Relaxed structures from a DFT study of a vacancy of S beside a vacancy of S in the same plane in free-standing monolayer 1T-ZrS2

They can include metastable forms and reference structures, such as a clean host or a free molecule. Learned potentials proposed many of the starting structures, and made any amorphous part.

A slab (S70Zr36, charge +2), relaxed in r2SCAN+rVV10:
106
Lattice="22.0701 0 0 -11.035 19.1132 0 0 0 19" pbc="T T F"
S 20.24 0.767 7.664
S 18.141 4.403 7.664
S 16.482 1.021 7.924
S 16.362 7.587 8.034
S 11.073 16.748 8.034
S 12.81 1.073 8.13
S 14.575 4.325 8.057
S 7.355 16.831 8.057
S 3.655 16.929 8.129
S -0.026 16.975 8.198
S 5.504 1.13 8.313
S 9.16 1.093 8.257
S 10.977 4.305 8.269
S 12.815 7.482 8.295
S -3.668 10.599 8.252
S 0.052 10.572 8.312
S 14.675 10.632 8.313
S 5.538 13.725 8.268
S 9.209 13.728 8.294
S -5.536 13.794 8.284
S -1.834 13.787 8.251
S 1.849 13.757 8.257
S 12.866 13.764 8.313
S -7.369 17.008 8.252
S -3.691 17.003 8.252
S 1.765 1.29 8.368
S 7.347 4.298 8.359
S 3.75 4.35 8.398
S -1.679 7.255 8.368
S 1.964 7.443 8.398
S 5.564 7.46 8.443
S 9.192 7.464 8.395
S 3.717 10.585 8.359
S 7.381 10.599 8.395
S 11.021 10.611 8.375
Zr 19.795 2.934 8.607
Zr 18.115 6.515 9.208
Zr 11.022 18.802 9.209
Zr 16.402 3.177 9.313
Zr 7.274 18.987 9.313
S -0.338 4.052 9.509
Zr 3.644 19.093 9.482
Zr 12.831 3.16 9.587
Zr 1.819 15.926 9.637
Zr 5.474 15.903 9.586
Zr -0.011 19.097 9.638
Zr 9.237 3.172 9.743
Zr 14.595 6.374 9.663
Zr -5.549 9.635 9.739
Zr -1.845 9.56 9.68
Zr -7.354 12.744 9.749
Zr -3.659 12.759 9.685
Zr -0.006 12.752 9.703
Zr 3.688 12.785 9.743
Zr 9.14 15.824 9.662
Zr -9.144 15.861 9.739
Zr -5.493 15.936 9.686
Zr -1.833 15.931 9.688
Zr -7.357 19.107 9.68
Zr -3.673 19.104 9.703
Zr 5.661 3.186 9.836
Zr 2.146 3.316 9.828
Zr 11.014 6.376 9.792
Zr 0.267 6.571 9.828
Zr 12.862 9.569 9.813
Zr 1.911 9.68 9.835
Zr 7.351 12.722 9.791
Zr 11.04 12.726 9.813
Zr 7.422 6.395 9.883
Zr 5.571 9.601 9.883
Zr 9.219 9.57 9.877
Zr 3.845 6.467 9.979
S 18.578 2.231 10.545
S 16.686 5.271 10.811
S 9.229 18.186 10.81
S 14.801 2.122 10.91
S 5.56 18.128 10.91
S -3.717 8.317 10.967
S -9.369 18.108 10.967
S 1.887 18.079 11.027
S 11.092 2.099 11.126
S 12.929 5.249 11.126
S -1.843 11.636 11.132
S -3.677 14.866 11.142
S 0.006 14.877 11.119
S 3.686 14.928 11.126
S 7.332 14.943 11.126
S -5.558 18.071 11.133
S -1.826 18.051 11.119
S 7.404 2.077 11.221
S 14.749 8.437 11.156
S -5.491 11.677 11.174
S 1.823 11.745 11.22
S 12.899 11.695 11.236
S -7.346 14.89 11.174
S 11.002 14.926 11.156
S 3.679 2.111 11.27
S 5.599 5.287 11.336
S 9.255 5.271 11.256
S 1.956 5.377 11.329
S -0.011 8.502 11.27
S 7.386 8.512 11.33
S 11.069 8.476 11.267
S 3.7 8.577 11.335
S 9.197 11.72 11.267
S 5.514 11.75 11.256

A slab (S70Zr36, charge +2), relaxed in r2SCAN+rVV10:
106
Lattice="22.0701 0 0 -11.035 19.1132 0 0 0 19" pbc="T T F"
S 20.238 0.764 7.663
S 18.136 4.404 7.664
S 16.48 1.022 7.926
S 16.36 7.588 8.036
S 11.071 16.747 8.036
S 12.809 1.073 8.132
S 14.574 4.325 8.061
S 7.353 16.832 8.061
S 3.654 16.929 8.132
S -1.836 13.787 8.249
S -3.692 17.003 8.249
S -0.026 16.976 8.198
S 5.502 1.131 8.311
S 9.159 1.094 8.257
S 10.976 4.306 8.272
S 12.813 7.483 8.297
S -3.671 10.599 8.251
S 0.051 10.573 8.311
S 14.672 10.631 8.314
S 5.537 13.725 8.272
S 9.207 13.729 8.297
S -5.538 13.793 8.282
S 1.848 13.758 8.257
S 12.864 13.764 8.314
S -7.371 17.008 8.251
S 1.763 1.288 8.366
S 7.346 4.299 8.361
S 3.75 4.352 8.397
S -1.683 7.256 8.365
S 1.965 7.445 8.396
S 5.563 7.461 8.445
S 9.19 7.464 8.399
S 3.717 10.585 8.361
S 7.38 10.599 8.399
S 11.019 10.61 8.379
Zr 19.791 2.933 8.602
Zr 18.113 6.515 9.209
Zr 11.019 18.802 9.209
Zr 16.4 3.177 9.317
Zr 7.271 18.988 9.317
S -0.335 4.055 9.484
Zr 3.642 19.094 9.485
Zr 12.83 3.16 9.59
Zr 1.818 15.927 9.638
Zr 5.472 15.903 9.589
Zr -0.013 19.097 9.638
Zr 9.236 3.173 9.745
Zr 14.593 6.374 9.665
Zr -5.551 9.635 9.739
Zr -1.847 9.561 9.677
Zr -7.356 12.744 9.748
Zr -3.661 12.759 9.683
Zr -0.007 12.752 9.702
Zr 3.686 12.785 9.745
Zr 9.137 15.824 9.665
Zr -9.146 15.862 9.739
Zr -5.495 15.936 9.683
Zr -1.834 15.932 9.686
Zr -7.358 19.107 9.676
Zr -3.674 19.104 9.702
Zr 5.659 3.186 9.836
Zr 2.144 3.317 9.824
Zr 11.012 6.376 9.795
Zr 0.265 6.572 9.823
Zr 12.861 9.57 9.816
Zr 1.909 9.681 9.835
Zr 7.348 12.722 9.794
Zr 11.038 12.726 9.816
Zr 7.42 6.396 9.886
Zr 5.569 9.601 9.886
Zr 9.218 9.571 9.882
Zr 3.843 6.468 9.98
S 18.58 2.234 10.545
S 16.685 5.272 10.813
S 9.228 18.187 10.813
S 14.799 2.122 10.914
S 5.557 18.128 10.914
S -3.718 8.318 10.966
S -9.37 18.108 10.966
S 1.884 18.079 11.029
S 11.09 2.098 11.128
S 12.927 5.25 11.129
S -1.845 11.636 11.13
S -3.679 14.867 11.139
S 0.003 14.877 11.118
S 3.682 14.929 11.128
S 7.33 14.944 11.129
S -5.56 18.071 11.13
S -1.829 18.051 11.118
S 7.402 2.076 11.221
S 14.748 8.437 11.158
S -5.493 11.678 11.173
S 1.819 11.745 11.221
S 12.899 11.696 11.237
S -7.347 14.891 11.173
S 11.002 14.927 11.157
S 3.676 2.11 11.267
S 5.596 5.287 11.337
S 9.253 5.27 11.259
S 1.95 5.375 11.327
S -0.014 8.502 11.267
S 7.383 8.512 11.334
S 11.068 8.476 11.27
S 3.697 8.577 11.337
S 9.195 11.72 11.27
S 5.511 11.751 11.259

A slab (S70Zr36), relaxed in r2SCAN+rVV10:
106
Lattice="22.0701 0 0 -11.035 19.1132 0 0 0 19" pbc="T T F"
S 20.236 0.808 7.693
S 18.172 4.382 7.693
S 16.475 1.02 7.918
S 14.586 4.309 8.015
S 16.385 7.569 7.987
S 11.067 16.781 7.988
S 7.344 16.852 8.016
S 12.811 1.068 8.089
S 3.65 16.935 8.089
S 9.16 1.085 8.2
S 10.982 4.294 8.18
S 12.825 7.484 8.199
S -3.656 10.599 8.205
S 14.692 10.637 8.219
S 5.529 13.739 8.181
S 9.213 13.741 8.2
S -5.526 13.802 8.223
S -1.835 13.787 8.197
S 1.839 13.765 8.201
S 12.877 13.78 8.219
S -7.364 17.023 8.205
S -3.693 17.005 8.196
S -0.029 16.975 8.155
S 5.495 1.127 8.253
S 3.737 4.347 8.334
S 7.355 4.29 8.272
S 1.953 7.438 8.335
S 5.574 7.469 8.337
S 9.197 7.461 8.263
S 0.043 10.57 8.254
S 3.712 10.6 8.273
S 7.379 10.61 8.264
S 11.033 10.62 8.26
S 1.745 1.305 8.37
S -1.679 7.233 8.37
Zr 19.786 2.931 8.725
Zr 18.109 6.51 9.221
Zr 11.012 18.803 9.221
Zr 16.38 3.168 9.321
Zr 7.252 18.977 9.322
Zr 12.816 3.168 9.548
Zr 5.47 15.89 9.549
Zr 3.628 19.087 9.469
Zr 3.677 0.005 9.648
S -0.35 4.048 9.64
Zr 14.582 6.369 9.589
Zr -1.838 9.556 9.649
Zr -3.662 12.755 9.635
Zr 9.126 15.819 9.59
Zr -5.5 15.939 9.635
Zr -1.837 15.931 9.641
Zr 1.816 15.922 9.595
Zr -0.019 19.1 9.594
Zr 7.359 0 9.655
Zr 9.233 3.182 9.675
Zr 11.01 6.379 9.691
Zr -5.56 9.636 9.675
Zr 9.217 9.572 9.747
Zr 12.854 9.566 9.709
Zr -0.002 12.748 9.656
Zr 7.349 12.72 9.692
Zr 11.031 12.724 9.709
Zr 14.71 12.743 9.672
Zr 3.692 12.779 9.676
Zr -9.15 15.856 9.674
Zr 5.667 3.203 9.768
Zr 2.162 3.337 9.822
Zr 7.428 6.402 9.772
Zr 0.291 6.578 9.822
Zr 5.578 9.607 9.773
Zr 1.926 9.681 9.769
Zr 3.868 6.483 9.891
S 18.512 2.196 10.61
S 16.646 5.274 10.804
S 9.21 18.155 10.804
S 14.77 2.116 10.909
S -3.728 8.335 10.949
S -9.361 18.093 10.948
S 5.536 18.109 10.909
S 1.864 18.069 11
S 11.072 2.097 11.077
S 12.911 5.26 11.074
S 14.725 8.444 11.079
S -1.849 11.639 11.091
S -5.507 11.675 11.121
S 12.885 11.689 11.14
S -7.358 14.881 11.121
S -3.688 14.863 11.093
S -0.004 14.872 11.083
S 3.671 14.916 11.078
S 7.331 14.927 11.075
S 10.995 14.905 11.079
S -1.839 18.049 11.082
S -5.56 18.067 11.091
S 3.7 2.112 11.238
S 7.403 2.086 11.172
S 9.249 5.279 11.168
S -0.001 8.523 11.239
S 7.393 8.518 11.216
S 11.058 8.483 11.17
S 1.828 11.742 11.172
S 5.516 11.745 11.169
S 9.195 11.71 11.171
S 5.62 5.303 11.266
S 2.001 5.405 11.307
S 3.722 8.59 11.267

A slab (S70Zr36, charge +1, net moment 3 μB), relaxed in r2SCAN+rVV10:
106
Lattice="22.0701 0 0 -11.035 19.1132 0 0 0 19" pbc="T T F"
S 20.241 0.794 7.693
S 18.164 4.391 7.692
S 16.493 1.027 7.926
S 14.582 4.315 8.036
S 16.378 7.572 8
S 7.35 16.843 8.037
S 11.068 16.771 8.001
S 12.814 1.069 8.094
S 3.654 16.934 8.094
S 9.162 1.086 8.198
S 10.984 4.293 8.191
S 12.822 7.476 8.212
S -3.663 10.599 8.212
S 14.681 10.632 8.23
S 5.531 13.738 8.19
S 9.206 13.738 8.212
S -5.53 13.797 8.224
S -1.838 13.785 8.2
S 1.843 13.763 8.197
S 12.87 13.769 8.229
S -7.366 17.014 8.212
S -3.694 17 8.2
S -0.027 16.974 8.16
S 5.493 1.123 8.259
S 3.733 4.34 8.341
S 7.351 4.294 8.288
S 1.947 7.434 8.339
S 5.562 7.459 8.35
S 9.194 7.458 8.288
S 0.04 10.568 8.258
S 3.716 10.59 8.287
S 7.377 10.604 8.288
S 11.025 10.613 8.279
S 1.751 1.296 8.365
S -1.681 7.24 8.364
Zr 19.79 2.932 8.692
Zr 18.109 6.52 9.23
Zr 11.023 18.796 9.231
Zr 16.384 3.177 9.328
Zr 7.264 18.972 9.329
Zr 3.635 19.089 9.459
Zr 12.819 3.172 9.555
S -0.338 4.052 9.575
Zr 14.587 6.383 9.611
Zr -1.846 9.56 9.649
Zr 0 12.75 9.648
Zr -3.666 12.755 9.64
Zr 9.142 15.813 9.611
Zr -5.5 15.932 9.639
Zr -1.836 15.93 9.638
Zr 1.82 15.921 9.593
Zr 5.478 15.887 9.554
Zr -7.357 19.106 9.649
Zr -3.672 19.11 9.649
Zr -0.016 19.101 9.593
Zr 9.232 3.183 9.679
Zr 11.011 6.381 9.709
Zr -5.565 9.638 9.678
Zr 12.855 9.569 9.723
Zr 7.353 12.717 9.708
Zr 11.036 12.72 9.722
Zr 14.709 12.74 9.684
Zr 3.693 12.775 9.677
Zr -9.149 15.846 9.677
Zr 5.663 3.193 9.77
Zr 2.157 3.328 9.821
Zr 7.427 6.399 9.785
Zr 0.282 6.575 9.819
Zr 5.577 9.603 9.785
Zr 9.22 9.571 9.768
Zr 1.917 9.679 9.767
Zr 3.861 6.476 9.907
S 18.538 2.208 10.59
S 16.661 5.276 10.812
S 9.222 18.163 10.812
S 14.779 2.12 10.906
S 5.547 18.11 10.906
S -3.719 8.344 10.952
S -9.346 18.092 10.953
S 1.877 18.073 10.996
S 11.079 2.096 11.07
S 12.917 5.262 11.082
S 14.734 8.453 11.093
S -1.842 11.641 11.091
S -5.495 11.68 11.125
S -7.346 14.886 11.125
S -3.678 14.867 11.088
S 0.004 14.874 11.074
S 3.677 14.917 11.07
S 7.337 14.926 11.081
S 11.01 14.905 11.093
S -5.553 18.069 11.091
S -1.83 18.051 11.074
S 3.708 2.11 11.23
S 7.405 2.085 11.17
S 9.251 5.278 11.181
S 0.004 8.527 11.228
S 7.394 8.517 11.226
S 11.064 8.484 11.183
S 1.83 11.741 11.168
S 5.518 11.743 11.18
S 9.201 11.711 11.183
S 12.893 11.692 11.158
S 5.616 5.298 11.267
S 1.985 5.394 11.308
S 3.717 8.586 11.266

A slab (S70Zr36, charge +1, net moment 1 μB), relaxed in r2SCAN+rVV10:
106
Lattice="22.0701 0 0 -11.035 19.1132 0 0 0 19" pbc="T T F"
S 20.241 0.792 7.68
S 18.164 4.389 7.68
S 16.48 1.019 7.914
S 14.584 4.314 8.025
S 16.38 7.574 8.002
S 7.351 16.843 8.024
S 11.072 16.768 8.002
S 12.811 1.067 8.095
S 3.653 16.931 8.094
S 9.158 1.086 8.212
S 10.98 4.296 8.205
S 12.823 7.481 8.228
S -3.659 10.595 8.219
S 5.533 13.731 8.203
S 9.213 13.734 8.227
S -5.529 13.796 8.239
S -1.835 13.783 8.21
S 1.842 13.758 8.211
S -7.367 17.017 8.22
S -3.693 17.003 8.211
S -0.029 16.972 8.16
S 5.496 1.126 8.275
S 7.35 4.291 8.301
S 9.195 7.46 8.307
S 0.046 10.566 8.274
S 3.714 10.589 8.299
S 7.38 10.602 8.307
S 11.03 10.614 8.297
S 14.687 10.632 8.251
S 12.874 13.772 8.25
S 1.753 1.299 8.372
S 3.74 4.345 8.362
S -1.676 7.238 8.371
S 1.956 7.435 8.361
S 5.568 7.461 8.374
Zr 19.793 2.931 8.679
Zr 18.113 6.509 9.214
Zr 11.016 18.801 9.214
Zr 16.389 3.169 9.313
Zr 7.262 18.978 9.312
Zr 3.635 19.087 9.463
Zr 12.821 3.163 9.553
S -0.344 4.047 9.597
Zr 14.588 6.369 9.612
Zr -3.66 12.755 9.647
Zr 9.133 15.818 9.611
Zr -5.496 15.936 9.647
Zr -1.835 15.929 9.648
Zr 1.818 15.92 9.598
Zr 5.472 15.891 9.551
Zr -0.016 19.097 9.599
Zr 9.234 3.177 9.693
Zr 11.012 6.376 9.719
Zr -5.554 9.633 9.695
Zr -1.84 9.555 9.659
Zr 12.858 9.565 9.742
Zr -7.357 12.741 9.694
Zr -0.001 12.746 9.665
Zr 7.35 12.718 9.718
Zr 11.035 12.722 9.741
Zr 3.691 12.778 9.691
Zr -9.147 15.856 9.695
Zr -7.357 19.111 9.66
Zr -3.675 19.108 9.666
Zr 5.665 3.195 9.793
Zr 2.157 3.327 9.831
Zr 7.426 6.397 9.808
Zr 0.282 6.574 9.831
Zr 5.575 9.602 9.807
Zr 9.219 9.569 9.788
Zr 1.922 9.678 9.791
Zr 3.86 6.475 9.926
S 18.537 2.206 10.581
S 16.662 5.27 10.802
S 9.218 18.163 10.802
S 14.78 2.115 10.899
S 5.544 18.112 10.898
S -3.723 8.327 10.952
S -9.362 18.095 10.953
S 1.874 18.07 10.998
S 11.082 2.094 11.085
S 12.918 5.253 11.084
S 14.735 8.439 11.103
S -1.845 11.639 11.101
S -5.499 11.676 11.133
S -7.35 14.882 11.133
S -3.68 14.863 11.103
S 0.002 14.873 11.084
S 3.677 14.92 11.083
S 7.331 14.93 11.082
S 10.999 14.911 11.102
S -1.831 18.047 11.085
S -5.555 18.065 11.102
S 7.407 2.08 11.184
S 9.254 5.273 11.194
S 11.063 8.477 11.197
S 1.827 11.744 11.182
S 5.517 11.747 11.192
S 9.196 11.712 11.197
S 12.893 11.69 11.169
S 3.697 2.107 11.251
S 5.616 5.295 11.29
S 1.986 5.393 11.32
S -0.003 8.518 11.25
S 7.393 8.515 11.252
S 3.717 8.586 11.29

A slab (S70Zr36, charge +1, net moment 1 μB), relaxed in HSE06:
106
Lattice="22.0655 0 0 -11.0328 19.1093 0 0 0 19" pbc="T T F"
S 20.228 0.8 7.7
S 18.16 4.38 7.701
S 16.469 1.017 7.936
S 14.577 4.315 8.039
S 16.364 7.575 8.007
S 7.348 16.836 8.039
S 11.065 16.754 8.006
S 12.804 1.063 8.119
S 3.646 16.928 8.119
S 9.157 1.081 8.23
S 10.976 4.295 8.209
S 12.814 7.48 8.233
S -3.662 10.592 8.228
S 5.53 13.729 8.209
S 9.208 13.729 8.234
S -1.837 13.78 8.229
S 1.837 13.759 8.229
S -7.368 17.011 8.229
S -3.695 16.998 8.23
S -0.032 16.968 8.188
S 5.494 1.119 8.284
S 7.351 4.294 8.303
S 9.191 7.46 8.309
S 0.039 10.567 8.283
S 3.717 10.589 8.302
S 7.379 10.601 8.309
S 11.024 10.612 8.306
S 14.677 10.631 8.257
S -5.531 13.793 8.251
S 12.867 13.766 8.259
S 1.747 1.294 8.385
S 3.743 4.343 8.351
S -1.683 7.234 8.388
S 1.955 7.439 8.353
S 5.57 7.462 8.368
Zr 19.784 2.93 8.709
Zr 18.093 6.513 9.214
Zr 11.011 18.782 9.211
Zr 16.375 3.168 9.326
Zr 7.254 18.968 9.324
Zr 3.634 19.084 9.484
Zr 12.815 3.165 9.564
S -0.335 4.053 9.593
Zr 14.574 6.367 9.609
Zr 9.123 15.81 9.61
Zr 1.819 15.917 9.619
Zr 5.471 15.888 9.564
Zr -0.016 19.096 9.619
Zr 7.359 -0.001 9.676
Zr 9.235 3.178 9.696
Zr 11.004 6.368 9.714
Zr -5.559 9.635 9.69
Zr -1.843 9.553 9.664
Zr 12.851 9.561 9.743
Zr 0.001 12.743 9.675
Zr 7.339 12.716 9.714
Zr 11.028 12.72 9.744
Zr 14.708 12.738 9.694
Zr -3.66 12.753 9.653
Zr 3.693 12.779 9.695
Zr -9.144 15.848 9.693
Zr -5.496 15.933 9.654
Zr -1.836 15.926 9.661
Zr -7.357 19.106 9.664
Zr 5.67 3.196 9.785
Zr 2.167 3.332 9.821
Zr 7.424 6.391 9.796
Zr 0.292 6.579 9.824
Zr 5.569 9.603 9.795
Zr 9.213 9.566 9.787
Zr 1.926 9.682 9.784
Zr 3.864 6.477 9.908
S 18.523 2.202 10.594
S 16.653 5.277 10.799
S 9.221 18.156 10.798
S 14.774 2.113 10.908
S -3.731 8.326 10.943
S -9.365 18.086 10.943
S 5.54 18.109 10.908
S 1.871 18.066 11.01
S 11.076 2.091 11.089
S 12.912 5.255 11.082
S 14.729 8.441 11.093
S -1.845 11.633 11.099
S -5.5 11.675 11.127
S -7.348 14.878 11.128
S -3.682 14.859 11.106
S -0.002 14.867 11.089
S 3.671 14.916 11.088
S 7.329 14.924 11.083
S 10.997 14.907 11.094
S -1.836 18.043 11.09
S -5.558 18.064 11.1
S 3.701 2.112 11.238
S 7.402 2.081 11.182
S 9.25 5.275 11.188
S 0.003 8.519 11.239
S 7.39 8.514 11.234
S 11.058 8.475 11.186
S 1.826 11.739 11.18
S 5.516 11.744 11.186
S 9.191 11.709 11.186
S 12.889 11.688 11.162
S 5.614 5.297 11.273
S 1.989 5.394 11.3
S 3.718 8.583 11.273

A slab (S70Zr36, charge +1, net moment 3 μB), relaxed in HSE06:
106
Lattice="22.0655 0 0 -11.0328 19.1093 0 0 0 19" pbc="T T F"
S 20.245 0.817 7.705
S 18.186 4.384 7.705
S 16.485 1.025 7.909
S 14.583 4.316 7.997
S 16.367 7.57 7.96
S 7.352 16.841 7.997
S 11.061 16.76 7.961
S 12.807 1.064 8.063
S 10.977 4.292 8.149
S 5.528 13.73 8.149
S 3.647 16.929 8.064
S -0.029 16.97 8.139
S 9.154 1.081 8.173
S 9.184 7.455 8.247
S 12.81 7.471 8.163
S -3.653 10.598 8.19
S 7.371 10.596 8.247
S 11.013 10.605 8.225
S 14.663 10.628 8.176
S 9.197 13.728 8.163
S -5.521 13.799 8.194
S -1.84 13.779 8.187
S 1.836 13.758 8.173
S 12.858 13.755 8.175
S -7.359 17.016 8.191
S -3.697 16.996 8.187
S 5.484 1.122 8.251
S 3.73 4.34 8.337
S 7.345 4.295 8.259
S 1.946 7.43 8.337
S 5.558 7.455 8.327
S 0.036 10.559 8.251
S 3.714 10.583 8.259
S 1.745 1.301 8.381
S -1.679 7.23 8.381
Zr 19.795 2.936 8.73
Zr 18.082 6.542 9.216
Zr 11.029 18.759 9.216
Zr 16.369 3.182 9.297
Zr 7.263 18.955 9.297
Zr 3.637 19.086 9.426
Zr 12.81 3.174 9.508
Zr 5.477 15.877 9.509
Zr 9.228 3.183 9.639
Zr 11.007 6.375 9.65
Zr 14.573 6.389 9.558
Zr -1.859 9.559 9.642
Zr 16.477 9.653 9.624
Zr -3.682 12.748 9.622
Zr -0.003 12.744 9.621
Zr 7.347 12.715 9.65
Zr 14.702 12.735 9.637
Zr 3.693 12.771 9.639
Zr 9.142 15.796 9.558
Zr 12.921 15.813 9.624
Zr -5.512 15.917 9.622
Zr -1.841 15.924 9.602
Zr 1.823 15.915 9.561
Zr -7.361 19.09 9.643
Zr -3.675 19.105 9.621
Zr -0.016 19.1 9.561
Zr 5.669 3.193 9.75
S -0.339 4.051 9.656
Zr 7.427 6.393 9.744
Zr 5.572 9.605 9.744
Zr 9.219 9.569 9.72
Zr 12.855 9.574 9.658
Zr 1.922 9.683 9.75
Zr 11.041 12.716 9.658
Zr 2.168 3.33 9.825
Zr 0.29 6.583 9.825
Zr 3.867 6.48 9.888
S 18.502 2.189 10.579
S 16.635 5.284 10.773
S 9.216 18.135 10.773
S 14.765 2.115 10.862
S -3.734 8.356 10.921
S -9.341 18.067 10.922
S 5.536 18.099 10.862
S 11.076 2.091 11.025
S 12.904 5.263 11.025
S 14.717 8.458 11.039
S 0.001 14.873 11.032
S 3.671 14.917 11.025
S 7.332 14.914 11.025
S 11.005 14.886 11.039
S -1.83 18.044 11.033
S 1.871 18.067 10.952
S 7.411 2.076 11.134
S 9.253 5.276 11.13
S 11.059 8.48 11.114
S -1.845 11.642 11.064
S -5.493 11.683 11.086
S 5.518 11.745 11.13
S 9.196 11.708 11.114
S 12.884 11.685 11.1
S 1.826 11.751 11.134
S -7.339 14.881 11.087
S -3.675 14.865 11.053
S -5.55 18.061 11.064
S 3.72 2.106 11.212
S 5.625 5.298 11.236
S 0.006 8.538 11.212
S 7.395 8.516 11.172
S 3.723 8.592 11.236
S 2 5.402 11.295

A slab (S70Zr36, charge -1, net moment 1 μB), relaxed in r2SCAN+rVV10:
106
Lattice="22.0701 0 0 -11.035 19.1132 0 0 0 19" pbc="T T F"
S 20.234 0.812 7.716
S 18.18 4.371 7.716
S 16.478 1.016 7.936
S 14.587 4.296 8.024
S 16.388 7.559 7.982
S 11.064 16.779 7.982
S 7.338 16.852 8.024
S 12.813 1.059 8.099
S 3.648 16.934 8.099
S 5.498 1.113 8.246
S 9.164 1.074 8.196
S 10.986 4.28 8.168
S 9.198 7.452 8.235
S 12.827 7.472 8.175
S -3.653 10.598 8.197
S 0.038 10.571 8.246
S 7.377 10.607 8.235
S 11.032 10.614 8.23
S 14.691 10.633 8.195
S 5.524 13.741 8.168
S 9.208 13.739 8.175
S -5.522 13.799 8.213
S -1.835 13.785 8.199
S 1.837 13.765 8.196
S 12.878 13.773 8.195
S -7.359 17.017 8.198
S -3.69 16.998 8.199
S -0.027 16.971 8.163
S 3.743 4.339 8.303
S 7.359 4.282 8.253
S 1.953 7.439 8.304
S 5.576 7.464 8.303
S 3.712 10.599 8.253
S 1.746 1.291 8.358
S -1.684 7.233 8.358
Zr 19.785 2.925 8.764
Zr 18.107 6.516 9.237
Zr 11.021 18.789 9.237
Zr 16.378 3.166 9.348
Zr 7.255 18.968 9.348
Zr 3.633 19.084 9.485
Zr 12.816 3.168 9.553
Zr 14.582 6.374 9.585
Zr -1.84 9.555 9.649
Zr -3.667 12.751 9.638
Zr 9.135 15.808 9.585
Zr -5.502 15.929 9.639
Zr -1.837 15.926 9.646
Zr 1.82 15.917 9.605
Zr 5.475 15.881 9.554
Zr -7.357 19.109 9.649
Zr -0.016 19.097 9.605
Zr 5.668 3.197 9.749
Zr 9.232 3.18 9.669
S -0.343 4.046 9.65
Zr 7.431 6.397 9.745
Zr 11.011 6.377 9.672
Zr 5.58 9.604 9.745
Zr 9.219 9.567 9.716
Zr 12.854 9.564 9.683
Zr 16.503 9.638 9.657
Zr 1.927 9.676 9.75
Zr 0.001 12.745 9.655
Zr 7.353 12.714 9.672
Zr 11.034 12.716 9.683
Zr 14.708 12.736 9.662
Zr 3.694 12.772 9.669
Zr 12.922 15.84 9.658
Zr -3.673 19.108 9.655
Zr 2.169 3.333 9.797
Zr 0.295 6.579 9.798
Zr 3.872 6.48 9.86
S 18.503 2.185 10.643
S 16.642 5.28 10.82
S 9.217 18.139 10.82
S 14.764 2.114 10.929
S 5.536 18.096 10.929
S -3.724 8.344 10.954
S -9.347 18.083 10.955
S 1.865 18.064 11.018
S 11.071 2.097 11.082
S 12.909 5.266 11.072
S 11.059 8.484 11.149
S 14.724 8.453 11.07
S -1.845 11.635 11.095
S -5.503 11.673 11.119
S 9.201 11.702 11.149
S 12.886 11.684 11.129
S -7.354 14.877 11.12
S -3.685 14.859 11.099
S -0.002 14.866 11.091
S 3.675 14.907 11.082
S 7.339 14.913 11.072
S 11.006 14.891 11.071
S -1.838 18.046 11.091
S -5.557 18.064 11.096
S 3.704 2.116 11.225
S 7.402 2.087 11.168
S 5.624 5.305 11.244
S 9.249 5.281 11.157
S 0.009 8.516 11.226
S 7.398 8.516 11.19
S 3.73 8.585 11.244
S 1.832 11.733 11.168
S 5.523 11.736 11.157
S 2.01 5.404 11.284

A slab (S70Zr36, charge -2), relaxed in r2SCAN+rVV10:
106
Lattice="22.0701 0 0 -11.035 19.1132 0 0 0 19" pbc="T T F"
S 20.236 0.821 7.713
S 18.184 4.374 7.713
S 16.474 1.018 7.919
S 14.583 4.296 8.008
S 16.389 7.559 7.965
S 11.061 16.788 7.965
S 7.333 16.854 8.008
S 12.809 1.059 8.085
S 10.983 4.278 8.143
S 12.825 7.471 8.14
S 5.516 13.745 8.143
S 9.203 13.744 8.141
S 3.642 16.936 8.085
S 5.494 1.113 8.234
S 9.161 1.074 8.178
S 7.353 4.284 8.235
S 9.194 7.452 8.206
S -3.653 10.603 8.181
S 0.031 10.573 8.235
S 3.707 10.598 8.236
S 7.371 10.609 8.206
S 11.028 10.615 8.196
S 14.689 10.636 8.163
S -5.522 13.802 8.192
S -1.839 13.789 8.188
S 1.831 13.768 8.178
S 12.876 13.776 8.163
S -7.358 17.021 8.181
S -3.692 16.998 8.187
S -0.032 16.972 8.154
S 3.739 4.339 8.291
S 1.947 7.44 8.292
S 5.57 7.464 8.276
S 1.741 1.296 8.352
S -1.687 7.231 8.353
Zr 19.78 2.927 8.773
Zr 18.103 6.524 9.24
Zr 11.023 18.789 9.24
Zr 16.374 3.168 9.34
Zr 7.25 18.969 9.34
Zr 12.813 3.173 9.538
Zr 5.475 15.883 9.538
Zr 3.632 19.088 9.474
Zr 7.364 0 9.645
Zr 11.008 6.38 9.646
Zr 14.578 6.381 9.563
Zr -1.844 9.561 9.642
Zr 16.497 9.645 9.632
Zr 0.002 12.75 9.645
Zr 7.35 12.716 9.647
Zr 14.707 12.739 9.64
Zr -3.671 12.754 9.629
Zr 9.135 15.808 9.564
Zr 12.922 15.837 9.632
Zr -5.504 15.929 9.629
Zr -1.839 15.929 9.639
Zr 1.819 15.921 9.597
Zr -7.356 19.108 9.641
Zr -0.017 19.101 9.597
Zr 5.665 3.2 9.737
Zr 9.229 3.183 9.653
S -0.344 4.048 9.658
Zr 7.43 6.399 9.721
Zr 5.578 9.607 9.721
Zr 9.218 9.57 9.682
Zr 12.851 9.568 9.651
Zr 1.924 9.678 9.737
Zr 11.033 12.718 9.651
Zr 3.691 12.774 9.653
Zr 2.168 3.337 9.796
Zr 3.871 6.483 9.845
Zr 0.295 6.58 9.796
S 18.491 2.182 10.645
S 16.635 5.284 10.816
S 9.215 18.138 10.815
S 14.757 2.118 10.922
S -9.341 18.08 10.95
S 5.534 18.094 10.922
S -3.728 8.356 10.95
S 14.72 8.463 11.047
S 11.01 14.889 11.047
S 1.866 18.068 11.016
S 11.072 2.103 11.069
S 9.251 5.289 11.142
S 12.907 5.274 11.054
S 11.059 8.491 11.122
S -1.845 11.639 11.092
S -5.506 11.676 11.107
S 5.527 11.74 11.142
S 9.204 11.705 11.122
S 12.884 11.687 11.106
S -7.356 14.88 11.106
S -3.686 14.862 11.093
S -0.001 14.87 11.085
S 3.678 14.909 11.069
S 7.342 14.914 11.054
S -1.837 18.05 11.085
S -5.557 18.068 11.092
S 3.711 2.12 11.22
S 7.403 2.093 11.16
S 5.631 5.311 11.23
S 0.013 8.524 11.221
S 7.403 8.522 11.164
S 3.736 8.593 11.23
S 1.835 11.737 11.16
S 2.016 5.412 11.287
